Relaxed crystal structures

Bi2IrO7 (Cmmm), relaxed in r2SCAN+rVV10:
{"group": "Cmmm", "cell": {"a": 7.627, "b": 10.312, "c": 3.699}, "sites": [["Bi", "4e", 0.25, 0.25, 0], ["Ir", "2c", 0.5, 0, 0.5], ["O", "2b", 0.5, 0, 0], ["O", "4i", 0, 0.1719, 0], ["O", "8q", 0.1819, 0.3684, 0.5]]}

Bi2IrO7 (Imma), relaxed in r2SCAN+rVV10:
{"group": "Imma", "cell": {"a": 7.367, "b": 10.447, "c": 7.114}, "sites": [["Bi", "4d", 0.25, 0.25, 0.75], ["Bi", "4b", 0, 0, 0.5], ["Ir", "4c", 0.25, 0.25, 0.25], ["O", "4e", 0, 0.25, 0.2034], ["O", "8h", 0, 0.3939, 0.7484], ["O", "16j", 0.2245, 0.3723, 0.449]]}

Bi2IrO7 (Imma), relaxed in r2SCAN+rVV10:
{"group": "Imma", "cell": {"a": 7.411, "b": 10.149, "c": 7.319}, "sites": [["Bi", "4d", 0.25, 0.25, 0.75], ["Ir", "4b", 0, 0, 0.5], ["Bi", "4c", 0.25, 0.25, 0.25], ["O", "4e", 0, 0.25, 0.1287], ["O", "8h", 0, 0.4138, 0.7359], ["O", "16j", 0.1941, 0.3794, 0.4608]]}

Bi2IrO7 (P1), relaxed in r2SCAN+rVV10:
{"group": "P1", "cell": {"a": 5.272, "b": 5.28, "c": 9.426, "alpha": 94.5, "beta": 105.65, "gamma": 91.28}, "sites": [["Bi", "1a", 0, 0, 0], ["Bi", "1a", 0.1455, 0.074, 0.6115], ["Bi", "1a", 0.4407, 0.4756, 0.9371], ["Bi", "1a", 0.5961, 0.556, 0.55], ["Ir", "1a", 0.0462, 0.5416, 0.2685], ["Ir", "1a", 0.5584, 0.0401, 0.2773], ["O", "1a", 0.0213, 0.6823, 0.6909], ["O", "1a", 0.0442, 0.6651, 0.8411], ["O", "1a", 0.1018, 0.1818, 0.8262], ["O", "1a", 0.194, 0.6991, 0.4609], ["O", "1a", 0.297, 0.7436, 0.1951], ["O", "1a", 0.2998, 0.2628, 0.3422], ["O", "1a", 0.4278, 0.1425, 0.0862], ["O", "1a", 0.482, 0.3769, 0.722], ["O", "1a", 0.5377, 0.8907, 0.7092], ["O", "1a", 0.5715, 0.8909, 0.8616], ["O", "1a", 0.677, 0.9451, 0.4729], ["O", "1a", 0.7997, 0.8118, 0.206], ["O", "1a", 0.8071, 0.3323, 0.3439], ["O", "1a", 0.9115, 0.3951, 0.0669]]}

Bi2IrO7 (P21/c), relaxed in r2SCAN+rVV10:
{"group": "P2_1/c", "cell": {"a": 38.796, "b": 5.12, "c": 5.35, "beta": 90.08}, "sites": [["Bi", "4e", 0.0347, 1.0001, 0.7357], ["Bi", "4e", 0.18, 0.0145, 0.9005], ["Bi", "4e", 0.3166, 0.01, 0.0527], ["Bi", "4e", 0.3881, 0.0109, 0.4964], ["Ir", "4e", 0.1069, 0.003, 0.3069], ["Ir", "4e", 0.252, 1, 0.486], ["O", "4e", -0.0011, 0.2463, 0.9834], ["O", "4e", 0.0611, 0.889, 0.3368], ["O", "4e", 0.0906, 0.2108, 0.0215], ["O", "4e", 0.1236, 0.7926, 0.5946], ["O", "4e", 0.1519, 0.1552, 0.2478], ["O", "4e", 0.2059, 0.1426, 0.545], ["O", "4e", 0.2364, 0.7973, 0.1946], ["O", "4e", 0.2683, 0.2108, 0.7688], ["O", "4e", 0.3013, 0.8955, 0.4501], ["O", "4e", 0.3568, 0.2085, 0.7821], ["O", "4e", 0.3643, 0.6945, 0.6852], ["O", "4e", 0.4424, 0.0506, 0.0943], ["O", "4e", 0.4394, 0.9004, 0.9123], ["O", "4e", 0.5052, 0.9396, 0.4111]]}

Bi2IrO7 (Pc), relaxed in r2SCAN+rVV10:
{"group": "Pc", "cell": {"a": 9.529, "b": 4.908, "c": 5.369, "beta": 87.29}, "sites": [["Bi", "2a", 0, 0.7591, 0.25], ["Bi", "2a", 0.3146, 0.7555, 0.7957], ["Ir", "2a", 0.6914, 0.7511, 0.6691], ["O", "2a", 0.1103, 0.9071, 0.8992], ["O", "2a", 0.2192, 0.574, 0.4965], ["O", "2a", 0.3823, 0.8884, 0.1316], ["O", "2a", 0.5182, 0.5782, 0.7039], ["O", "2a", 0.6391, 0.954, 0.3851], ["O", "2a", 0.7638, 0.5483, 0.954], ["O", "2a", 0.8807, 0.8925, 0.6161]]}

Bi2IrO7 (C2/c), relaxed in r2SCAN+rVV10:
{"group": "C2/c", "cell": {"a": 18.261, "b": 4.866, "c": 5.603, "beta": 88.94}, "sites": [["Ir", "4d", 0.25, 0.25, 0.5], ["Bi", "8f", 0.0982, 0.2582, 0.1817], ["O", "8f", 0.2154, 0.439, 0.2028], ["O", "8f", 0.1515, 0.0879, 0.487], ["O", "8f", 0.071, 0.382, 0.8516], ["O", "4e", 0, 0.0692, 0.25]]}

Bi2IrO7 (Pc), relaxed in r2SCAN+rVV10:
{"group": "Pc", "cell": {"a": 39.722, "b": 5.16, "c": 5.274, "beta": 90.7}, "sites": [["Bi", "2a", 0, 0.2065, 0], ["Bi", "2a", 0.1495, 0.2553, 0.0944], ["Bi", "2a", 0.2166, 0.2431, 0.6044], ["Bi", "2a", 0.3602, 0.2584, 0.6779], ["Bi", "2a", 0.4271, 0.239, 0.1915], ["Bi", "2a", 0.5691, 0.2583, 0.223], ["Bi", "2a", 0.6363, 0.2442, 0.7267], ["Bi", "2a", 0.7863, 0.2936, 0.8198], ["Ir", "2a", 0.0786, 0.2463, 0.6432], ["Ir", "2a", 0.288, 0.2499, 0.1417], ["Ir", "2a", 0.4973, 0.2498, 0.6575], ["Ir", "2a", 0.7076, 0.2536, 0.177], ["O", "2a", 0.0349, 0.0986, 0.6367], ["O", "2a", 0.0656, 0.4573, 0.9313], ["O", "2a", 0.0942, 0.037, 0.3615], ["O", "2a", 0.1244, 0.3436, 0.6634], ["O", "2a", 0.1828, 0.495, 0.3619], ["O", "2a", 0.1839, 0.0029, 0.8558], ["O", "2a", 0.2409, 0.1949, 0.1281], ["O", "2a", 0.2804, 0.4263, 0.4613], ["O", "2a", 0.2951, 0.0743, 0.8218], ["O", "2a", 0.3347, 0.3048, 0.157], ["O", "2a", 0.3923, 0.4978, 0.4256], ["O", "2a", 0.393, 0.0036, 0.9247], ["O", "2a", 0.4495, 0.189, 0.6376], ["O", "2a", 0.4887, 0.4358, 0.9653], ["O", "2a", 0.5045, 0.0703, 0.3391], ["O", "2a", 0.5447, 0.3104, 0.6715], ["O", "2a", 0.6019, 0.4939, 0.9655], ["O", "2a", 0.6036, 0.0075, 0.459], ["O", "2a", 0.662, 0.1554, 0.1569], ["O", "2a", 0.6922, 0.4632, 0.4584], ["O", "2a", 0.7208, 0.0423, 0.8898], ["O", "2a", 0.7514, 0.4014, 0.1833], ["O", "2a", 0.8094, 0.3845, 0.4773], ["O", "2a", 0.8547, 0.1254, 0.07], ["O", "2a", 0.8727, 0.2951, 0.1496], ["O", "2a", 0.9137, 0.2052, 0.6724], ["O", "2a", 0.9318, 0.3747, 0.752], ["O", "2a", 0.977, 0.116, 0.3429]]}

Bi2IrO7 (P-1), relaxed in r2SCAN+rVV10:
{"group": "P-1", "cell": {"a": 9.387, "b": 4.968, "c": 5.437, "alpha": 90.76, "beta": 86.45, "gamma": 90.41}, "sites": [["Bi", "2i", -0.0012, 0.759, 0.2509], ["Bi", "2i", 0.3191, 0.2568, 0.2957], ["Ir", "2i", 0.3042, 0.7523, 0.808], ["O", "2i", 0.1187, 0.909, 0.8932], ["O", "2i", 0.1116, 0.1069, 0.3887], ["O", "2i", 0.2231, 0.5787, 0.5281], ["O", "2i", 0.2196, 0.4497, 0.0005], ["O", "2i", 0.3695, 0.8855, 0.1083], ["O", "2i", 0.3698, 0.0539, 0.6412], ["O", "2i", 0.472, 0.5591, 0.7455]]}

BiIrSbO7 (P-1), relaxed in r2SCAN+rVV10:
{"group": "P-1", "cell": {"a": 9.282, "b": 4.849, "c": 5.342, "alpha": 90.25, "beta": 85.72, "gamma": 90.45}, "sites": [["Bi", "2i", -0.0039, 0.7533, 0.2496], ["Sb", "2i", 0.313, 0.2526, 0.3017], ["Ir", "2i", 0.312, 0.7558, 0.8073], ["O", "2i", 0.1179, 0.8963, 0.8835], ["O", "2i", 0.1165, 0.1032, 0.3821], ["O", "2i", 0.2355, 0.5624, 0.522], ["O", "2i", 0.2335, 0.4425, 0.0127], ["O", "2i", 0.3704, 0.9201, 0.1048], ["O", "2i", 0.3686, 0.0649, 0.6156], ["O", "2i", 0.4926, 0.5836, 0.7482]]}

Bi2IrO7 (P-1), relaxed in r2SCAN+rVV10:
{"group": "P-1", "cell": {"a": 39.211, "b": 5.053, "c": 5.351, "alpha": 90.17, "beta": 90.05, "gamma": 88.09}, "sites": [["Bi", "2i", 0.0341, 0.9877, 0.7569], ["Bi", "2i", 0.0342, 0.4946, 0.2563], ["Bi", "2i", 0.1818, 0.9691, 0.8684], ["Bi", "2i", 0.1804, 0.4458, 0.3707], ["Bi", "2i", 0.2543, 0.4432, 0.9357], ["Bi", "2i", 0.3278, 0.9208, 0.0131], ["Bi", "2i", 0.3319, 0.4389, 0.5097], ["Bi", "2i", 0.4056, 0.4323, 0.0829], ["Ir", "2i", 0.1066, 0.9714, 0.229], ["Ir", "2i", 0.1062, 0.4692, 0.7293], ["Ir", "2i", 0.2533, 0.9409, 0.4363], ["Ir", "2i", 0.3992, 0.9622, 0.5992], ["O", "2i", 0.9988, 0.2529, 1.0068], ["O", "2i", 0.9987, 0.248, 0.5071], ["O", "2i", 0.0598, 0.9022, 0.1996], ["O", "2i", 0.0595, 0.5639, 0.7074], ["O", "2i", 0.0948, 0.2873, 0.0318], ["O", "2i", 0.0937, 0.161, 0.5296], ["O", "2i", 0.1181, 0.6485, 0.4161], ["O", "2i", 0.1193, 0.7845, 0.9174], ["O", "2i", 0.1542, 0.0765, 0.2372], ["O", "2i", 0.153, 0.3314, 0.7273], ["O", "2i", 0.2111, 0.1318, 0.5315], ["O", "2i", 0.206, 0.3015, 0.0222], ["O", "2i", 0.2309, 0.7806, 0.1416], ["O", "2i", 0.2319, 0.6537, 0.6223], ["O", "2i", 0.2731, 0.0917, 0.7371], ["O", "2i", 0.2728, 0.233, 0.2577], ["O", "2i", 0.2935, 0.7529, 0.3462], ["O", "2i", 0.3022, 0.5751, 0.8629], ["O", "2i", 0.3526, 0.7989, 0.6594], ["O", "2i", 0.3563, 0.5928, 0.1675], ["O", "2i", 0.3777, 0.1156, 0.3083], ["O", "2i", 0.3745, 0.248, 0.7775], ["O", "2i", 0.4126, 0.8401, 0.9182], ["O", "2i", 0.4112, 0.6462, 0.4631], ["O", "2i", 0.4356, 0.1479, 0.5463], ["O", "2i", 0.4829, 0.5458, 0.276], ["O", "2i", 0.4808, 0.7209, 0.429], ["O", "2i", 0.5148, 0.989, 0.0318]]}

Bi2IrO6 (Pbca), relaxed in r2SCAN+rVV10:
{"group": "Pbca", "cell": {"a": 5.217, "b": 16.562, "c": 5.246}, "sites": [["Bi", "8c", 0.0048, 0.1701, 0.4888], ["Ir", "4a", 0, 0, 0], ["O", "8c", 0.0145, 0.6129, 0.4396], ["O", "8c", 0.1827, 0.519, 0.8176], ["O", "8c", 0.2486, 0.7498, 0.248]]}

Bi2IrO7 (C2/m), relaxed in r2SCAN+rVV10:
{"group": "C2/m", "cell": {"a": 13.681, "b": 7.339, "c": 5.438, "beta": 98.85}, "sites": [["Bi", "4g", 0, 0.2282, 0], ["Bi", "4i", 0.1936, 0, 0.4839], ["Ir", "4e", 0.25, 0.25, 0], ["O", "4h", 0, 0.4174, 0.5], ["O", "4i", 0.0501, 0, 0.2286], ["O", "4i", 0.2734, 0, 0.1294], ["O", "8j", 0.1323, 0.1813, 0.7881], ["O", "8j", 0.1785, 0.2894, 0.2767]]}
